Relaxed surfaces of Ba3NiO5 (I4/mcm)

Miller indices refer to the conventional cell with roughly a = 7.3 Å, c = 11.8 Å. A slab's termination, or an adsorbate's site, needn't be the most stable one. Unless it was free, the lattice is the bulk crystal's, which may come from another functional.

A (111) slab (30 Ba, 10 Ni and 50 O atoms, net moment 32 μB), relaxed in r2SCAN with the first 40 atoms held:
90
Lattice="10.3126 0 0 -5.1563 12.6817 0 0 0 29.2115" pbc="T T F"
O 0 5.307 12.264
O 5.156 5.307 12.264
Ba 0.768 11.648 12.264
Ba 4.388 11.648 12.264
O 2.578 3.214 12.584
O 2.578 9.441 12.843
O 1.151 0.611 12.989
O 4.006 0.611 12.989
Ba 7.734 4.994 12.974
Ni 2.578 1.623 13.436
Ni 7.734 1.617 13.433
Ba 0 7.961 13.435
Ba 5.156 7.961 13.435
O 6.307 2.629 13.88
O 9.162 2.629 13.88
Ba -2.578 10.928 13.896
O 2.578 6.481 14.026
O 7.734 0.026 14.285
Ba 0.768 4.274 14.606
Ba 4.388 4.274 14.606
O 0 10.614 14.606
O 5.156 10.614 14.606
O -2.578 8.521 14.927
O 2.578 2.066 15.185
O -1.151 5.918 15.331
O 6.307 5.918 15.331
Ba 2.578 10.301 15.316
Ba 0 0.586 15.777
Ba 5.156 0.586 15.777
Ni -2.578 6.93 15.778
Ni 2.578 6.924 15.775
Ba 7.734 3.553 16.238
O 1.151 7.936 16.222
O 4.006 7.936 16.222
O -2.578 11.788 16.368
O 2.578 5.333 16.627
O 0 3.24 16.948
O 5.156 3.24 16.948
Ba -0.768 9.581 16.948
Ba 5.924 9.581 16.948
O 7.554 5.562 8.247
O 6.631 2.562 8.84
Ni 7.4 4.033 8.914
Ba 8.029 0.341 9.239
Ba 0.024 10.111 9.225
O -2.229 8.798 9.342
Ba 5.894 7.229 9.533
O -0.282 12.491 9.927
O 0.06 0.503 9.975
Ba -0.831 6.427 10.007
O 2.445 10.617 10.212
O 8.425 4.054 10.299
Ba -2.802 12.291 10.518
O 1.142 7.967 10.589
O 5.125 5.004 10.812
O 3.997 7.906 10.937
Ni -2.511 9.036 11.144
Ni 2.587 9.004 11.072
Ba 5.257 2.365 11.238
Ba -0.035 2.57 11.465
O 7.698 1.159 11.639
Ba 2.607 5.726 11.567
O -3.918 10.063 11.617
O -2.711 7.282 11.678
O -1.039 9.919 11.713
O 7.867 1.265 17.534
O 1.039 11.31 17.498
Ba 2.549 2.821 17.645
O -2.542 7.388 17.573
O 3.918 11.166 17.595
Ba 5.192 5.977 17.746
Ba -0.101 6.182 17.974
Ni -2.587 12.225 18.14
Ni 2.511 12.193 18.067
O 1.159 0.641 18.275
O 0.031 3.543 18.399
O 4.014 0.58 18.622
Ba 2.802 8.938 18.694
O 7.043 4.493 18.912
O -2.445 10.611 19
Ba 5.988 2.12 19.205
O 5.096 8.044 19.236
O 0.282 8.738 19.285
Ba 9.575 1.318 19.678
O 2.229 12.431 19.87
Ba -2.873 8.206 19.973
Ba -0.024 11.118 19.987
Ni 8.069 4.514 20.297
O -1.475 5.985 20.372
O 7.915 2.985 20.965

A (101) slab (12 Ba, 4 Ni and 20 O atoms, net moment 16 μB), relaxed in r2SCAN with the first 15 atoms held:
36
Lattice="7.2667 0 0 -3.6079 6.8449 0 0 0 28.0151" pbc="T T F"
Ba 2.349 4.239 12.06
O 0.987 1.998 12.252
Ni -0.025 0.527 12.517
Ba 3.608 0.53 12.519
O -2.632 5.894 12.782
Ba -1.282 3.66 12.986
O 6.228 0.931 13.957
O 3.608 2.988 14.058
O 0.987 5.045 14.16
Ba 1.232 2.316 15.131
O 2.581 0.081 15.335
Ni -0.025 5.449 15.6
Ba 3.608 5.446 15.598
O -1.038 3.977 15.865
Ba 4.867 1.736 16.057
O -3.444 6.767 8.199
O 5.09 2.212 8.467
Ba 1.371 6.249 8.863
O 2.546 3.778 9.276
Ni 3.71 2.42 9.51
Ba 0.264 2.242 9.606
O 2.82 0.877 9.81
Ba -2.268 5.464 9.801
O -0.084 4.782 10.669
O 6.229 0.069 11.065
O 4.462 2.88 11.114
O 2.723 3.085 17.095
O 0.85 5.908 17.214
O 0.011 1.152 17.436
Ba 2.298 0.478 18.129
Ba -0.233 3.586 18.38
O 4.54 5.085 18.502
Ni 3.509 3.537 18.725
O 4.57 2.079 18.971
Ba 2.365 6.565 19.116
O 2.072 3.974 19.687

A (112) slab (18 Ba, 6 Ni and 30 O atoms, net moment 24 μB), relaxed in r2SCAN:
54
Lattice="7.7375 0 0 0 10.3126 0 0 0 27.321" pbc="T T F"
O 6.52 1.747 8.087
Ni 0.326 2.468 8.316
Ba 4.051 2.529 8.281
O 4.545 4.968 8.299
O 1.668 1.318 8.671
O 0.885 4.054 8.758
Ba 6.586 5.587 9.845
Ba 2.557 5.96 9.766
O 0.586 7.793 9.816
Ba 2.573 9.512 9.844
O 4.897 7.947 9.917
Ba 6.702 10.075 9.976
O 4.262 1.151 10.613
O 4.085 3.97 10.695
Ba 1.618 2.635 11.275
O 6.746 2.623 11.443
Ni 4.95 2.577 11.511
Ni 4.842 7.81 11.707
O 1.08 0.053 11.754
O 1.128 5.18 11.853
O 3.087 7.805 12.102
O 5.679 6.348 12.378
Ba 0.509 7.749 12.379
O 5.692 9.213 12.479
O 4.633 2.558 13.304
Ba 7.004 0.845 13.66
Ba 7.004 4.409 13.66
Ba 3.135 5.258 13.66
Ba 3.135 10.29 13.66
O 1.638 2.558 14.017
O 0.579 9.213 14.842
O 0.592 6.348 14.943
Ba 5.762 7.749 14.942
O 3.184 7.805 15.219
O 5.143 5.18 15.468
O 5.191 0.053 15.567
Ni 1.429 7.81 15.614
Ni 1.321 2.577 15.81
O 7.263 2.623 15.878
Ba 4.653 2.635 16.046
O 2.186 3.97 16.626
O 2.009 1.151 16.708
Ba 7.307 10.075 17.345
O 1.374 7.947 17.404
Ba 7.423 5.587 17.476
O 5.685 7.793 17.505
Ba 3.698 9.512 17.477
Ba 3.714 5.96 17.555
O 4.603 1.318 18.65
O 5.386 4.054 18.563
Ba 2.22 2.529 19.04
Ni 5.945 2.468 19.005
O 1.726 4.968 19.022
O 7.489 1.747 19.234

A (110) slab (18 Ba, 6 Ni and 30 O atoms, net moment 24 μB), relaxed in r2SCAN with the first 21 atoms held:
54
Lattice="7.7614 0 0 -0.9102 7.7079 0 0 0 31.1608" pbc="T T F"
O 6.473 4.595 13.02
O 3.804 6.967 13.02
Ba 1.713 1.927 13.383
O 0 0 14.159
Ba 5.594 1.927 14.159
O 3.426 3.854 14.159
Ba 1.258 5.781 14.159
Ba 5.138 5.781 14.935
O 3.047 0.741 15.298
O 0.378 3.113 15.298
Ni 3.878 0.002 16.719
O 5.653 0.334 16.719
Ba 0.51 0.574 16.719
Ba 2.915 3.28 16.719
O 5.534 3.52 16.719
Ni -0.453 3.852 16.719
O -0.331 5.654 16.719
O 2.847 5.908 16.719
O 3.047 0.741 18.141
O 0.378 3.113 18.141
Ba 5.138 5.781 18.503
Ba 5.302 5.635 8.306
O -0.312 3.727 8.351
O 3.597 3.72 8.964
O -0.757 7.554 8.964
Ba 5.609 1.984 9.388
Ba 1.203 5.758 9.388
Ba 1.606 2.022 9.578
O 3.71 7.05 9.994
O 6.418 4.644 10.262
O 7.233 2.011 11.515
O 1.366 4.142 11.515
Ni 3.876 0.004 11.576
O 3.996 1.822 11.589
Ni -0.424 3.826 11.643
Ba 3.938 4.433 11.646
Ba 6.336 7.132 11.646
O 1.174 7.38 11.589
Ba 5.694 2.033 19.205
Ba 1.165 5.669 19.205
O 3.454 3.937 19.336
O 6.772 7.67 19.336
Ba 1.687 1.95 20.078
O 6.499 4.572 20.338
O 4.186 6.627 20.981
O 4.078 1.737 21.415
O 1.269 7.308 21.415
Ni 3.864 0.015 21.451
O 7.164 2.086 21.607
O 1.284 4.202 21.607
Ni -0.442 3.842 21.816
Ba 3.937 4.207 21.915
Ba 6.561 7.158 21.915
O 6.417 4.644 23.073

A (213) slab (30 Ba, 10 Ni and 50 O atoms, net moment 36 μB), relaxed in r2SCAN with the first 30 atoms held:
90
Lattice="7.7375 0 0 3.3883 15.9381 0 0 0 27.6006" pbc="T T F"
Ni 4.832 0.652 11.63
Ba 6.524 8.622 11.628
O 0.961 3.155 12.249
Ni 4.827 5.658 12.868
Ba 6.524 13.627 12.87
O 4.003 9.452 13.06
Ba 10.393 14.372 13.055
O 5.657 4.096 13.235
O 3.053 5.579 13.188
O 4.725 0.219 13.378
Ba 8.185 5.517 13.435
O 8.698 8.16 13.491
Ba 9.212 10.802 13.547
O 1.546 0.163 13.603
O 4.003 12.223 13.747
O 6.606 10.741 13.794
Ba 7.004 1.948 13.927
O 5.657 6.867 13.922
Ba 3.135 2.693 14.112
Ni 4.832 10.662 14.114
O 8.698 13.164 14.733
Ba 3.135 7.697 15.354
Ni 4.827 15.667 15.352
O 8.352 3.523 15.543
Ba 7.004 8.443 15.539
O 5.657 14.105 15.718
O 10.791 15.588 15.672
O 4.725 10.228 15.862
Ba 8.185 15.526 15.919
O 5.31 2.231 15.975
O 1.674 0.067 8.035
O 6.428 0.845 8.004
Ba 6.154 10.314 8.136
Ni 0.356 1.253 8.168
Ba 3.93 1.707 8.349
Ba 2.071 9.69 8.279
O 3.984 11.621 8.373
Ba 4.83 6.478 8.492
O 7.368 8.182 8.51
O 7.151 5.461 8.601
O 8.214 12.09 8.618
O 4.373 4.03 8.768
O 2.193 7.081 8.921
Ba 5.904 13.784 8.98
O 1.071 2.582 9.069
Ni 8.195 6.707 9.133
O 4.322 9.219 9.442
Ba 9.779 14.436 9.421
Ba 6.488 3.679 10.444
Ni 8.16 11.616 10.401
O 7.407 15.385 10.447
Ba 2.522 4.374 10.511
O 6.367 11.393 10.635
O 9.061 10.038 10.732
O 4.266 14.041 10.826
O 8.246 6.268 10.885
Ba 3.841 11.438 11.019
Ba 1.522 0.793 11.113
O 4.929 6.22 11.123
O 3.977 2.185 11.203
O 6.614 0.639 11.287
Ba 2.661 7.851 11.5
O 8.977 12.815 11.498
Ba 5.81 4.833 15.969
O 9.138 9.984 16.099
O 2.317 1.077 16.222
O 8.349 6.296 16.249
O 3.272 4.942 16.34
Ba 7.17 11.975 16.519
Ni 1.491 4.709 16.592
Ba 3.329 12.707 16.609
O 5.336 7.091 17.53
Ba 7.781 1.827 17.674
Ni 9.194 9.609 17.859
Ba 3.834 2.458 18.038
O 7.465 9.223 18.096
O 8.119 13.943 18.159
O 5.357 12.154 18.278
O 1.431 4.318 18.382
O 2.482 10.882 18.362
O 2.311 8.149 18.495
Ba 4.793 9.761 18.477
O 2.133 0.69 18.645
O 5.688 4.761 18.624
Ba 7.591 6.626 18.729
Ba 3.492 5.987 18.849
O 5.629 0.713 18.904
Ni 9.364 14.957 18.87
O 3.202 14.344 18.957
Ba 5.752 14.24 19.382

A (114) slab (30 Ba, 10 Ni and 50 O atoms, net moment 38 μB), relaxed in r2SCAN with the first 34 atoms held:
90
Lattice="10.3126 0 0 5.1563 11.7695 0 0 0 27.835" pbc="T T F"
O 6.307 7.06 11.653
O 9.162 7.06 11.653
Ba 5.156 4.289 11.955
Ba 10.313 4.289 11.955
O 5.156 10.174 11.955
O 10.313 10.174 11.955
O 6.307 1.518 12.257
O 9.162 1.518 12.257
Ba 7.734 9.498 12.338
O 2.578 5.829 12.364
O 2.578 0.275 12.947
Ni 2.578 2.06 13.214
Ni 7.734 2.063 13.22
Ba 4.388 7.946 13.217
Ba 11.081 7.946 13.217
O 7.734 3.848 13.486
Ba 7.734 6.394 14.096
O 12.891 10.063 14.07
O 1.151 2.605 14.177
O 4.006 2.605 14.177
O 5.156 5.719 14.479
O 10.313 5.719 14.479
Ba 5.156 11.603 14.479
Ba 10.313 11.603 14.479
O 6.307 8.832 14.781
O 9.162 8.832 14.781
O 7.734 1.374 14.888
Ba 2.578 5.043 14.861
O 12.891 7.589 15.471
Ba 5.924 3.491 15.741
Ba 9.545 3.491 15.741
Ni 7.734 9.377 15.744
Ni 12.891 9.374 15.738
O 7.734 11.162 16.01
O 12.891 9.035 7.882
Ba 5.861 5.114 8.408
Ba 9.608 5.114 8.408
O 2.578 1.025 8.47
Ni 12.891 10.608 8.492
Ni 7.734 11.123 8.653
O 7.734 6.91 8.875
Ba 2.578 3.543 9.124
O 11.458 11.322 9.197
O 14.324 11.322 9.197
O 5.26 3.044 9.482
O 10.209 3.044 9.482
O 7.734 9.741 9.622
O 4.051 5.96 9.71
O 11.418 5.96 9.71
Ba 5.096 8.703 9.685
Ba 10.373 8.703 9.685
Ba 7.734 2.128 9.861
O 7.734 4.663 10.317
Ba 0.707 0.729 10.686
Ba 4.449 0.729 10.686
Ni 7.734 6.502 10.662
Ni 12.891 6.513 10.667
O 12.891 8.321 10.966
O 2.578 2.732 11.498
Ba 12.891 10.857 11.701
O 7.734 5.495 16.553
Ba 2.578 1.906 16.706
O 11.489 9.945 16.742
O 14.293 9.945 16.742
Ba 5.13 7.125 17.017
Ba 10.339 7.125 17.017
Ba 7.734 0.585 17.304
O 5.201 1.345 17.251
O 10.268 1.345 17.251
O 3.998 4.378 17.259
O 11.47 4.378 17.259
O 7.734 8.715 17.453
O 7.734 3.105 18.177
Ni 7.734 4.902 18.257
Ni 2.578 5.001 18.294
O 12.891 6.745 18.284
Ba 5.906 10.865 18.345
Ba 9.563 10.865 18.345
O 2.578 0.664 19.007
O 6.289 5.533 19.108
O 9.18 5.533 19.108
Ba 5.043 3.068 19.272
Ba 10.425 3.068 19.272
Ba 12.891 9.035 19.281
O 5.275 8.697 19.409
O 10.194 8.697 19.409
O 2.578 3.973 19.708
Ba 7.734 7.661 19.828
O 12.22 11.703 19.991
O 13.561 11.703 19.991

A (105) slab (30 Ba, 10 Ni and 50 O atoms, net moment 38 μB), relaxed in r2SCAN with the first 33 atoms held:
90
Lattice="7.2667 0 0 -3.506 19.07 0 0 0 26.6909" pbc="T T F"
Ba 1.259 1.283 11.384
O -0.936 14.172 11.47
O 1.027 6.573 11.569
O 3.608 0.068 11.772
O 2.683 12.634 11.974
O 4.646 5.034 12.073
Ba 2.451 17.923 12.16
Ni 0.025 7.872 12.321
Ba 3.659 7.873 12.324
Ba -1.181 16.883 12.492
O 4.686 10.712 12.588
O 2.62 3.118 12.685
O 3.71 15.677 12.877
O 1.038 9.166 13.069
O 6.24 1.572 13.166
Ba 1.333 14.471 13.262
Ba 0 4.412 13.429
Ni 3.633 4.413 13.433
Ba -2.298 13.431 13.594
O -0.987 7.25 13.681
O -2.53 18.721 13.779
O 0.051 12.216 13.982
O 2.632 5.712 14.185
O 1.089 17.182 14.283
Ba 2.4 11.001 14.37
Ni -0.025 0.95 14.531
Ba 3.608 0.951 14.535
Ba -1.232 9.961 14.702
O 4.635 3.79 14.798
O -0.936 15.266 14.895
O 3.659 8.755 15.087
O 0.987 2.244 15.279
O 2.683 13.72 15.376
Ba -0.163 2.655 8.083
Ba 1.953 11.684 8.188
O 0.225 10.101 8.28
Ni 3.412 2.436 8.365
O 2.594 16.937 8.352
O 2.174 1.315 8.539
O 0.603 5.137 8.458
O 4.598 3.599 8.671
Ba 5.12 9.499 8.962
O -1.034 15.528 8.959
Ba 0.02 17.941 9.175
Ni 3.448 18.125 9.189
Ba 1.386 8.084 9.254
O 6.238 0.653 9.61
O 3.734 7.237 9.615
O 1.201 13.467 9.583
O 4.584 11.969 9.769
Ba 5.88 5.834 9.982
Ni 0.068 14.745 10.043
Ba 3.783 14.809 10.198
Ba 2.415 4.867 10.291
O 2.58 10.144 10.324
O 0.108 3.539 10.421
O -2.523 17.782 10.38
O -0.9 8.518 10.864
O 1.029 16.094 10.902
Ba 4.902 2.28 11.202
Ni 3.666 11.353 11.192
Ba 0.052 11.408 11.379
Ba 1.265 7.511 15.483
Ba 3.741 16.49 15.51
Ba 4.973 6.512 15.743
Ni 0.089 16.524 15.669
O 4.626 11.766 15.949
O 6.252 0.363 15.954
O -0.018 5.195 15.955
O -0.951 17.76 16.508
O 1.221 10.033 16.6
Ba 2.188 4.095 16.706
Ba 0.167 13.147 16.661
Ni 3.695 13.142 16.804
Ba 5.868 3.063 16.902
O -1.151 8.512 17.086
O 0.927 15.881 17.134
O 3.718 1.611 17.234
O -2.395 14.391 17.245
Ba 1.362 0.697 17.638
O 2.879 6.768 17.648
Ni -0.174 9.866 17.665
Ba 3.752 9.933 17.662
O 2.61 12.367 17.902
Ba 1.542 18.428 17.868
O 3.719 5.932 18.255
O 3.91 17.651 18.347
O 0.664 2.845 18.425
O -0.952 11.129 18.475
Ba -1.571 16.137 18.633

A (105) slab (30 Ba, 10 Ni and 50 O atoms, net moment 38 μB), relaxed in r2SCAN with the first 33 atoms held:
90
Lattice="7.2667 0 0 -3.506 19.07 0 0 0 26.6847" pbc="T T F"
O 6.279 3.721 11.3
O -2.53 15.191 11.398
O 0.051 8.687 11.601
O 2.632 2.182 11.803
O 1.089 13.653 11.902
Ba 2.4 7.472 11.989
Ba 0.102 16.491 12.153
Ni 3.735 16.49 12.15
Ba 6.035 6.432 12.321
O 4.635 0.261 12.417
O -0.936 11.737 12.514
O 3.659 5.226 12.706
O -2.519 17.785 12.898
O 2.683 10.191 12.995
Ba 1.282 4.02 13.091
Ni 0.076 13.031 13.262
Ba 3.71 13.03 13.259
Ba 4.918 2.98 13.423
O 2.722 15.869 13.51
O 4.686 8.269 13.609
O 0 1.765 13.811
O -0.925 14.33 14.014
O 1.038 6.731 14.112
Ba 2.349 0.55 14.199
Ba 0.051 9.569 14.364
Ni 3.684 9.568 14.361
Ba 2.478 18.579 14.531
O 1.078 12.409 14.627
O 6.279 4.814 14.724
O 0.102 17.374 14.916
O 4.697 10.863 15.109
O 2.632 3.269 15.205
Ba -2.274 16.168 15.301
Ba 1.965 1.286 8.043
O 2.686 6.316 8.232
O -3.349 18.907 8.342
O 0.112 11.418 8.404
O 4.267 14.561 8.373
O 6.222 5.089 8.779
Ba 1.599 18.103 8.799
Ba 0.126 7.525 9.026
Ni 3.473 7.581 9.033
O -0.728 10.596 9.031
Ba -2.126 16.755 9.078
O 1.203 3.053 9.433
O 0.219 15.76 9.435
O 4.51 1.562 9.58
O 2.496 8.935 9.605
Ba 2.313 14.329 9.681
Ni 0.033 4.307 9.876
Ba -1.427 13.318 9.888
Ba 3.763 4.286 10.022
O 4.868 7.421 10.095
O -0.858 18.726 10.194
O 0.976 5.671 10.74
O 3.654 12.229 10.74
O 2.759 17.101 10.728
Ba 1.361 10.944 10.947
Ni 3.648 0.921 11.029
Ba 0.01 0.97 11.17
Ba 4.929 9.93 11.219
Ba 3.671 6.035 15.298
Ni 0.012 6.088 15.506
Ba 1.37 15.161 15.481
O 4.581 1.339 15.785
O 2.754 8.923 15.815
O 3.812 13.908 16.262
O -2.518 18.74 16.316
O -1.067 7.306 16.367
Ba -1.16 12.569 16.393
Ba 0.081 2.629 16.483
Ni 3.629 2.697 16.637
Ba 2.297 11.607 16.715
O 0.906 5.467 16.94
O 4.767 3.972 17.094
O 0.133 10.208 17.071
O 2.711 16.808 17.062
Ba 5.039 9.358 17.434
Ni 3.454 18.391 17.508
Ba 0.038 18.566 17.509
O 2.516 1.917 17.715
Ba 1.494 7.943 17.722
O 1.043 13.845 18.008
O -1.377 16.133 18.141
O 4.295 12.311 18.227
Ni -0.143 15.009 18.31
O 6.114 0.493 18.372
O 3.858 7.357 18.418
Ba 5.566 5.747 18.489
Ba 3.549 14.796 18.598

A (102) slab (30 Ba, 10 Ni and 50 O atoms, net moment 39.9 μB), relaxed in r2SCAN:
90
Lattice="7.2667 0 0 0.1019 18.5962 0 0 0 26.4587" pbc="T T F"
Ba 1.686 3.746 7.896
Ba 5.658 13.05 7.898
O 4.976 15.53 8.048
O 0.672 1.06 8.1
O 2.415 6.212 8.087
O 6.656 10.385 8.096
Ni 3.407 7.329 8.921
Ni 3.998 16.633 8.914
Ba 7.294 16.84 8.949
O 3.629 2.97 8.982
Ba 0.111 7.549 8.957
O 3.702 12.274 8.972
O 6.781 4.784 9.163
O 2.546 8.898 9.202
O 0.583 14.073 9.17
O 4.862 18.197 9.205
Ba 1.429 11.272 9.335
Ba 5.901 1.972 9.352
O 4.776 7.318 10.011
O 2.634 16.603 10.014
Ba 2.415 0.919 10.156
Ba 4.908 10.219 10.152
O 1.107 3.146 10.758
Ni 0.132 4.663 10.836
O 6.227 12.453 10.759
Ni 7.217 13.96 10.839
Ba 3.682 4.588 11.049
O 7.238 9.236 11.027
Ba 3.653 13.89 11.047
O 0.172 18.532 11.006
O 1.123 6.154 11.187
O 6.24 15.459 11.178
O 4.738 1.929 11.768
O 2.588 11.23 11.754
Ba 2.334 8.391 11.871
Ba 5.064 17.69 11.87
O 6.28 4.601 12.255
O 1.064 13.904 12.264
Ba 5.984 7.43 12.484
Ba 1.401 16.736 12.488
O 2.669 0.333 12.963
O 4.636 9.624 12.96
Ba 0.109 1.817 13.233
Ni 3.694 1.809 13.234
O 3.659 6.459 13.229
Ni 3.624 11.108 13.225
Ba 7.209 11.1 13.225
O 3.71 15.757 13.229
O 2.682 3.293 13.499
O 4.649 12.584 13.496
Ba 1.333 5.488 13.975
Ba 6.018 14.777 13.971
O 1.038 8.316 14.204
O 6.355 17.61 14.195
Ba 4.984 4.526 14.588
Ba 2.356 13.824 14.589
O 4.73 1.687 14.705
O 2.579 10.988 14.69
O 6.195 6.763 15.272
O 1.179 16.055 15.281
O 0.08 3.681 15.432
Ba 3.635 8.329 15.409
Ba 3.766 17.624 15.412
O 7.248 12.982 15.453
Ni 7.186 8.254 15.623
Ni 0.202 17.554 15.619
O 1.091 0.465 15.7
O 6.211 9.771 15.701
Ba 2.41 2.698 16.307
Ba 4.903 11.998 16.303
O 2.541 5.599 16.448
O 4.785 14.91 16.445
Ba 5.888 1.645 17.124
Ba 1.416 10.945 17.106
O 4.772 4.019 17.257
O 0.536 8.133 17.295
O 2.558 13.316 17.254
O 6.837 17.441 17.289
O 3.615 0.644 17.486
Ba 7.206 5.368 17.502
Ni 3.911 5.588 17.537
O 3.689 9.947 17.477
Ba 0.126 14.674 17.509
Ni 3.422 14.881 17.544
O 0.661 2.532 18.363
O 4.902 6.705 18.371
O 6.646 11.858 18.359
O 2.444 15.984 18.41
Ba 5.631 9.171 18.563
Ba 1.762 18.463 18.56
